Relaxed structures: In0.25Ga0.75Sb/Al0.9375Ga0.0625Sb on In0.125Al0.875Sb(001)

Each layer is strained to the substrate's lattice, and an alloy is one quasirandom cell.

Bulk Al0.9375Ga0.0625Sb, strained in its (001) plane (Al0.9375Ga0.0625Sb), relaxed in r2SCAN+rVV10:
{"group": "P-4m2", "cell": {"a": 8.782, "c": 12.231}, "sites": [["Al", "1a", 0, 0, 0], ["Al", "1b", 0.5, 0.5, 0], ["Al", "1d", 0, 0, 0.5], ["Al", "2g", 0, 0.5, 0.4998], ["Al", "2g", 0, 0.5, 0], ["Al", "8l", 0.2501, 0.2503, 0.2503], ["Ga", "1c", 0.5, 0.5, 0.5], ["Sb", "4j", 0, 0.25, 0.375], ["Sb", "4j", 0, 0.2502, 0.8747], ["Sb", "4k", 0.25, 0.5, 0.125], ["Sb", "4k", 0.2508, 0.5, 0.6245]]}

A superlattice of the two layers (23 Al, 18 Ga, 7 In and 48 Sb atoms), relaxed in r2SCAN:
96
Lattice="8.7823 0 0 0 8.7823 0 0 0 37.0023" pbc="T T T"
Ga 4.442 0.005 0.763
In 8.742 0.005 0.76
Ga 4.428 4.387 0.764
Ga 8.737 4.387 0.756
Sb 2.189 4.389 2.183
Sb 2.291 0.002 2.263
Sb 6.503 0.012 2.431
Sb 6.584 4.38 2.351
In 2.204 2.218 3.922
Ga 6.565 2.214 3.936
In 2.205 6.564 3.917
Ga 6.567 6.57 3.886
Sb 8.692 2.194 5.526
Sb 4.495 6.574 5.511
Sb 8.671 6.586 5.487
Sb 4.471 2.207 5.551
Ga 4.438 4.408 7.02
Ga 8.728 4.408 7.013
Ga 4.439 8.763 7.024
Ga 8.729 8.764 7.018
Sb 2.203 4.471 8.444
Sb 2.193 8.695 8.468
Sb 6.586 -0.001 8.595
Sb 6.571 4.392 8.572
In 2.215 2.205 10.082
Ga 6.569 2.21 10.079
Ga 2.216 6.568 10.06
Ga 6.574 6.572 10.075
Sb 8.774 6.506 11.543
Sb 8.678 2.282 11.634
Sb 4.41 6.585 11.618
Sb 4.498 2.192 11.708
Ga 4.441 4.412 13.172
Ga 8.721 4.42 13.171
Ga 4.461 8.757 13.18
In 8.733 8.759 13.191
Sb 2.19 4.395 14.576
Sb 2.301 8.781 14.669
Sb 6.579 4.419 14.78
Sb 6.502 8.759 14.872
In 2.213 2.225 16.319
Ga 6.562 2.219 16.317
In 2.213 6.56 16.325
Ga 6.561 6.565 16.368
Sb 8.688 2.199 17.908
Sb 8.698 6.584 17.929
Sb 4.48 2.221 17.953
Sb 4.468 6.564 17.976
Al 4.424 0.007 19.448
Al 8.746 0.006 19.436
Al 8.746 4.386 19.442
Al 4.425 4.386 19.495
Sb 2.191 0.007 20.934
Sb 6.589 0.003 21.008
Sb 2.182 4.386 20.952
Sb 6.599 4.389 21.027
Al 2.191 2.192 22.488
Al 6.591 2.192 22.534
Al 2.191 6.591 22.473
Al 6.591 6.591 22.528
Sb 0.009 2.194 24.039
Sb 4.381 2.195 24.032
Sb 0.014 6.589 24.028
Sb 4.377 6.588 24.022
Al 0.005 4.396 25.556
Al 4.387 4.396 25.554
Al 0.005 8.778 25.555
Al 4.387 8.778 25.553
Sb 2.194 0 27.076
Sb 2.196 4.392 27.082
Sb 6.588 4.399 27.079
Sb 6.589 8.775 27.074
Al 2.193 2.192 28.598
Al 6.591 2.192 28.6
Al 2.193 6.591 28.596
Ga 6.591 6.591 28.599
Sb 0.005 2.193 30.13
Sb 4.389 2.183 30.113
Sb 4.396 6.598 30.107
Sb 8.78 6.59 30.123
Al 0.007 4.394 31.649
Al 4.388 4.393 31.604
Al 0.006 8.78 31.658
Al 4.388 8.78 31.653
Sb 6.565 4.392 33.128
Sb 2.222 4.397 33.159
Sb 2.199 8.778 33.201
Sb 6.586 8.781 33.171
Al 2.219 2.215 34.707
Al 6.57 2.215 34.664
Al 2.219 6.568 34.72
Al 6.57 6.568 34.668
Sb 4.419 2.197 36.243
Sb 8.763 2.286 36.156
Sb 8.76 6.498 36.167
Sb 4.423 6.585 36.253
